Relaxed structures: I4/mmm In(101) on C2/m Sr2Ru3O10(100)

4 cells of In(101) on 1 of Sr2Ru3O10(100), with [1-3-1] along [010]; the film is strained by −1.5% and −3.7% in the plane and +4.3% along its normal. The learned potential PET-MAD placed the film on the substrate, for up to three pairs of terminations. DFT then relaxed up to 6 Å on each side of the interface, with the rest of the substrate held and the rest of the film rigid, and the same atoms of each slab alone.

The interface (In20O30Ru9Sr6), relaxed in r2SCAN+rVV10:
65
Lattice="5.5284 0 0 0 6.5412 0 0 0 40.96" pbc="T T F"
O 0.013 2.201 6.651
Sr 2.772 2.149 6.782
O 0.008 6.142 6.901
O 2.771 6.132 7.093
O 1.377 3.977 8.117
O 4.169 3.977 8.118
Ru 1.256 5.96 8.333
Ru 4.289 5.96 8.331
Ru 0.007 2.687 8.372
O 4.125 1.329 8.649
O 1.421 1.33 8.653
O 2.772 5.72 9.486
O 0.009 5.767 9.81
O 0.011 2.801 10.18
Sr 2.77 3.208 10.218
Sr 0 0.801 11.82
O 2.764 1.257 11.83
O 2.764 4.651 12.213
O 0 4.701 12.48
O 1.392 2.652 13.587
O 4.136 2.652 13.587
Ru 2.764 1.327 13.68
Ru 1.498 4.597 13.68
Ru 4.03 4.597 13.68
O 1.392 0.001 13.773
O 4.136 0.001 13.773
O 0 4.493 14.88
O 2.764 4.543 15.147
O 2.764 1.396 15.53
Sr 0 1.852 15.54
Sr 2.791 5.971 17.126
O 5.526 6.28 17.054
O 0.048 3.468 17.561
O 2.833 3.576 17.854
Ru 0.049 0.058 18.797
O 1.433 1.371 18.771
O 4.196 1.371 18.839
Ru 1.294 3.317 19.022
Ru 4.348 3.306 19.04
O 1.409 5.308 19.413
O 4.257 5.295 19.532
O 2.814 3.058 20.374
Sr 2.762 0.517 20.588
O 0.087 3.159 20.591
O 0.122 0.468 21.077
In 5.335 5.056 21.662
In 2.802 3.859 22.363
In 0.088 1.959 22.567
In 2.876 1.516 24.13
In 1.371 5.578 24.309
In 4.429 5.881 25.79
In 5.401 2.263 25.863
In 2.582 3.62 26.144
In 4.394 0.262 28.705
In 1.629 1.897 28.705
In 4.394 3.533 28.705
In 1.629 5.168 28.705
In 0.719 0.288 31.478
In 3.484 1.923 31.478
In 0.719 3.558 31.478
In 3.484 5.194 31.478
In 2.58 0.296 34.256
In 5.344 1.931 34.256
In 2.58 3.567 34.256
In 5.344 5.202 34.256

The strained slab of I4/mmm In(101) alone (In20), relaxed in r2SCAN+rVV10:
20
Lattice="5.5284 0 0 0 6.5412 0 0 0 25.6" pbc="T T F"
In 0.679 0.295 7.19
In 3.444 1.926 7.186
In 0.679 3.566 7.19
In 3.442 5.196 7.191
In 2.522 0.3 9.974
In 5.286 1.937 9.976
In 2.522 3.569 9.975
In 5.286 5.208 9.975
In 4.396 0.325 12.796
In 1.632 1.961 12.796
In 4.396 3.596 12.796
In 1.632 5.231 12.796
In 0.722 0.351 15.569
In 3.486 1.987 15.569
In 0.722 3.622 15.569
In 3.486 5.257 15.569
In 2.582 0.359 18.347
In 5.346 1.995 18.347
In 2.582 3.63 18.347
In 5.346 5.265 18.347
